Relaxed point defects in YTa3O9 (P21/m)

Each is one defect in a periodic cell, named by the atoms that it adds and removes. Nearby atoms may have rearranged, and its site needn't be the most stable one. Unless it was free, the lattice is the bulk crystal's, which may come from another functional.

One interstitial Cu atom (CuO72Ta24Y8, charge +1), loosely relaxed in r2SCAN:
105
Lattice="-0.359 7.4487 8.2121 0.359 7.4487 -8.2121 -10.5213 7.4487 -0.0101" pbc="T T T"
O -8.481 14.477 -7.232
O -0.486 7.92 -6.434
O -5.735 10.686 -6.442
Ta -2.231 7.39 -5.725
Ta -7.469 11.221 -5.742
Ta -2.232 11.23 -5.726
Ta -7.473 14.82 -5.714
O -2.776 9.31 -5.642
O -6.764 13.025 -5.371
Y -10.127 16.758 -4.656
Y -4.864 9.309 -4.627
O -3.696 7.127 -4.371
O -8.949 11.504 -4.376
O -3.696 11.491 -4.371
O -8.956 14.576 -4.377
O -1.176 7.769 -3.83
O -1.177 10.849 -3.829
O -6.438 10.852 -3.839
O -6.443 15.219 -3.836
Y -0.016 5.597 -3.577
Y -5.258 13.034 -3.574
O -8.617 9.31 -2.872
O -3.359 9.309 -2.83
O -8.632 16.758 -2.846
O -2.098 5.585 -2.558
O -7.352 13.038 -2.562
O -2.099 13.034 -2.558
Ta -2.645 7.507 -2.481
Ta -7.932 11.146 -2.527
Ta -2.644 11.112 -2.481
Ta -7.916 14.961 -2.481
O -4.39 6.963 -1.77
O -9.665 11.661 -1.775
O -4.392 11.653 -1.771
O -9.656 14.412 -1.767
O -4.395 14.413 -1.775
O -9.656 19.105 -1.768
O -1.655 3.292 -0.975
O -6.908 7.867 -0.985
O -1.648 7.877 -0.97
O -6.917 10.747 -0.982
O -1.649 10.745 -0.969
O -6.922 15.321 -0.976
O -6.922 18.195 -0.976
Cu -8.089 9.296 -0.272
O -4.733 9.308 -0.167
O -9.944 16.759 -0.175
O -4.711 16.757 -0.183
O -9.983 9.312 -0.119
Ta -5.244 3.718 -0.006
Ta -0.029 3.784 0.016
Ta -5.196 7.419 0.014
Ta -5.2 11.194 0.009
Ta -0.027 14.84 0.014
Ta -10.498 14.916 -0.006
Ta -5.245 14.896 -0.003
Ta -10.498 18.604 -0.006
O -5.795 5.581 0.171
O -0.554 5.599 0.203
O -5.797 13.035 0.169
O -0.552 13.023 0.203
O -3.576 4.147 0.973
O -3.55 7.014 0.976
O -8.842 11.593 0.981
O -3.555 11.603 0.975
O -8.838 14.464 0.974
O -3.576 14.47 0.974
O -8.837 19.053 0.974
O -0.846 3.252 1.778
O -6.099 7.919 1.766
O -0.827 7.935 1.781
O -6.1 10.698 1.767
O -0.828 10.685 1.78
O -6.093 15.38 1.771
Ta -2.562 7.393 2.499
O -8.387 9.309 2.533
Ta -7.833 11.246 2.496
Ta -2.564 11.227 2.496
Ta -7.829 14.845 2.471
O -3.13 9.309 2.564
O -8.396 16.758 2.557
O -1.872 5.583 2.845
O -7.123 13.042 2.841
O -1.872 13.035 2.844
Y -5.227 9.309 3.567
Y -10.485 16.759 3.569
O -4.049 7.129 3.835
O -9.316 11.49 3.835
O -4.05 11.49 3.835
O -9.308 14.563 3.836
O -1.535 7.767 4.377
O -6.802 10.849 4.375
O -1.536 10.852 4.377
O -6.797 15.215 4.373
Y -0.375 5.573 4.636
Y -5.618 13.033 4.638
O -3.719 9.309 5.372
O -7.712 13.029 5.649
Ta -3.018 7.504 5.728
Ta -8.276 11.105 5.729
Ta -3.017 11.114 5.728
Ta -8.291 14.921 5.686
O -4.754 11.653 6.438
O -10.025 14.407 6.435
O -2.013 7.879 7.236

One interstitial Cu atom (CuO72Ta24Y8, charge +3, atomic moments summing to 1.9 μB), loosely relaxed in r2SCAN:
105
Lattice="-0.359 7.4487 8.2121 0.359 7.4487 -8.2121 -10.5213 7.4487 -0.0101" pbc="T T T"
O -0.493 7.948 -6.478
O -5.75 10.679 -6.432
Ta -2.241 7.39 -5.747
O -2.773 9.308 -5.654
Ta -7.491 11.175 -5.722
Ta -2.252 11.229 -5.738
Ta -7.463 14.723 -5.597
O -6.727 13.001 -5.379
Y -10.16 16.777 -4.68
Y -4.858 9.305 -4.622
O -3.695 7.132 -4.388
O -8.946 11.487 -4.353
O -3.703 11.483 -4.37
O -8.993 14.554 -4.407
O -6.478 15.227 -3.891
O -1.178 7.769 -3.845
O -6.45 10.836 -3.802
O -1.191 10.857 -3.828
Y -0.032 5.555 -3.573
Y -5.249 12.998 -3.539
O -8.624 16.742 -2.893
O -8.628 9.31 -2.843
O -3.356 9.306 -2.826
O -2.137 13.041 -2.559
O -2.111 5.581 -2.548
Ta -2.622 7.51 -2.514
Ta -7.926 11.109 -2.465
Ta -2.655 11.106 -2.474
O -7.351 13.021 -2.544
Ta -7.955 14.942 -2.444
O -4.416 6.974 -1.811
O -4.432 11.624 -1.774
O -9.661 11.663 -1.772
O -9.675 14.413 -1.771
O -4.418 14.414 -1.788
O -9.667 19.101 -1.771
O -1.607 3.245 -0.993
O -7.018 7.921 -0.973
O -1.659 7.884 -0.978
O -1.653 10.792 -0.95
O -6.946 15.329 -0.977
O -6.946 18.195 -0.976
O -7.083 10.605 -0.823
O -9.738 9.32 -0.162
O -4.776 9.306 -0.211
O -9.922 16.767 -0.185
O -4.74 16.756 -0.198
Ta -5.183 7.407 -0.066
Ta -0.024 3.817 0.016
Ta -0.005 7.493 0.02
Ta -5.239 11.194 0.008
Ta -5.253 14.899 -0.008
Ta -0.083 14.86 -0.033
Ta -10.489 18.588 0.001
Ta -5.271 18.618 -0.002
O -5.825 5.594 0.142
O -5.839 13.028 0.121
O -0.552 5.602 0.178
O -0.467 13.061 0.219
Cu -7.907 8.978 0.382
O -8.779 7.2 0.923
O -3.598 4.152 0.966
O -3.624 7.033 0.993
O -8.861 11.629 0.996
O -3.616 11.587 0.988
O -8.858 14.466 0.963
O -3.588 14.458 0.952
O -8.842 19.078 1.004
O -6.26 8.018 1.626
O -0.854 3.245 1.75
O -0.857 7.94 1.764
O -6.128 10.708 1.774
O -0.843 10.693 1.768
O -6.108 15.383 1.755
O -8.409 9.325 2.383
Ta -7.839 14.858 2.445
Ta -2.591 7.399 2.503
Ta -2.581 11.231 2.491
Ta -7.844 11.32 2.514
O -8.434 16.752 2.549
O -3.144 9.314 2.561
O -1.896 5.587 2.826
O -1.879 13.041 2.824
O -7.113 13.07 2.84
Y -5.232 9.354 3.559
Y -10.515 16.766 3.593
O -4.084 7.141 3.832
O -9.334 11.481 3.827
O -4.058 11.489 3.842
O -9.326 14.568 3.824
O -1.567 7.76 4.363
O -6.825 10.849 4.357
O -1.551 10.861 4.372
O -6.816 15.227 4.361
Y -0.407 5.57 4.628
Y -5.614 13.029 4.636
O -3.737 9.315 5.37
O -7.719 13.031 5.642
Ta -8.324 14.907 5.632
Ta -3.052 7.511 5.707
Ta -8.295 11.097 5.732
Ta -3.026 11.108 5.744
O -4.757 11.651 6.447
O -10.051 14.424 6.411
O -2.013 7.936 7.21

One interstitial Cu atom (CuO72Ta24Y8, charge +2, atomic moments summing to 1 μB), loosely relaxed in r2SCAN:
105
Lattice="-0.359 7.4487 8.2121 0.359 7.4487 -8.2121 -10.5213 7.4487 -0.0101" pbc="T T T"
O -0.481 7.94 -6.456
O -5.735 10.681 -6.43
Ta -2.232 7.391 -5.738
Ta -7.469 11.206 -5.731
Ta -2.238 11.231 -5.716
Ta -7.447 14.825 -5.688
O -2.774 9.308 -5.647
O -6.782 13.024 -5.378
Y -10.133 16.766 -4.657
Y -4.859 9.306 -4.625
O -3.687 7.131 -4.381
O -8.951 11.474 -4.352
O -3.7 11.491 -4.361
O -8.955 14.555 -4.406
O -6.45 15.216 -3.859
O -1.168 7.763 -3.846
O -1.19 10.85 -3.813
O -6.442 10.851 -3.816
Y -0.019 5.582 -3.589
Y -5.263 13.019 -3.575
O -8.629 16.749 -2.852
O -8.604 9.298 -2.833
O -3.354 9.307 -2.827
O -2.09 5.584 -2.558
Ta -2.624 7.509 -2.497
Ta -7.941 11.137 -2.502
Ta -2.66 11.112 -2.465
O -7.339 13.017 -2.535
O -2.119 13.038 -2.549
Ta -7.926 14.952 -2.481
O -4.371 6.952 -1.776
O -4.438 11.618 -1.769
O -9.667 11.672 -1.77
O -9.66 14.417 -1.779
O -4.403 14.405 -1.787
O -9.654 19.113 -1.763
O -1.648 3.284 -0.973
O -6.873 7.852 -1.033
O -1.636 7.905 -0.986
O -6.922 15.318 -0.992
O -6.93 18.194 -0.963
O -7.091 10.59 -0.867
O -1.654 10.794 -0.945
O -4.762 9.298 -0.177
O -4.725 16.746 -0.191
O -9.921 16.781 -0.181
O -9.892 9.374 -0.142
Ta -0.046 3.822 0.026
Ta -5.149 7.39 -0.002
Cu -8.015 9.026 -0.038
Ta -5.243 11.173 0.018
Ta -10.497 14.942 -0.012
Ta -5.247 14.88 -0.015
Ta -0.073 14.883 -0.021
Ta -10.486 18.607 0
Ta -5.245 18.607 -0.004
O -5.836 13.016 0.129
O -5.795 5.579 0.173
O -0.561 5.631 0.195
O -0.466 13.07 0.227
O -8.726 7.298 0.849
O -8.834 14.472 0.95
O -3.584 4.141 0.981
O -3.522 7.005 0.965
O -8.868 11.613 1.007
O -3.616 11.578 0.987
O -3.581 14.456 0.96
O -8.836 19.077 0.998
O -0.852 3.258 1.777
O -6.088 7.917 1.762
O -0.818 7.951 1.776
O -6.126 10.689 1.771
O -0.835 10.697 1.771
O -6.092 15.374 1.752
Ta -7.824 14.846 2.443
Ta -2.544 7.399 2.499
Ta -2.574 11.225 2.489
Ta -7.852 11.27 2.516
O -8.373 9.324 2.553
O -3.13 9.307 2.562
O -8.402 16.752 2.558
O -1.872 5.585 2.849
O -7.117 13.049 2.838
O -1.877 13.036 2.823
Y -5.225 9.325 3.563
Y -10.483 16.764 3.584
O -4.046 7.133 3.836
O -9.328 11.493 3.849
O -4.05 11.491 3.837
O -9.303 14.559 3.826
O -6.787 15.213 4.348
O -1.535 7.764 4.374
O -6.802 10.856 4.385
O -1.543 10.854 4.368
Y -0.386 5.569 4.648
Y -5.609 13.026 4.632
O -3.724 9.314 5.371
O -7.704 13.02 5.643
Ta -8.285 14.895 5.629
Ta -3.037 7.507 5.701
Ta -8.277 11.096 5.738
Ta -3.013 11.116 5.731
O -4.75 11.649 6.446
O -10.018 14.439 6.427
O -2.013 7.925 7.213
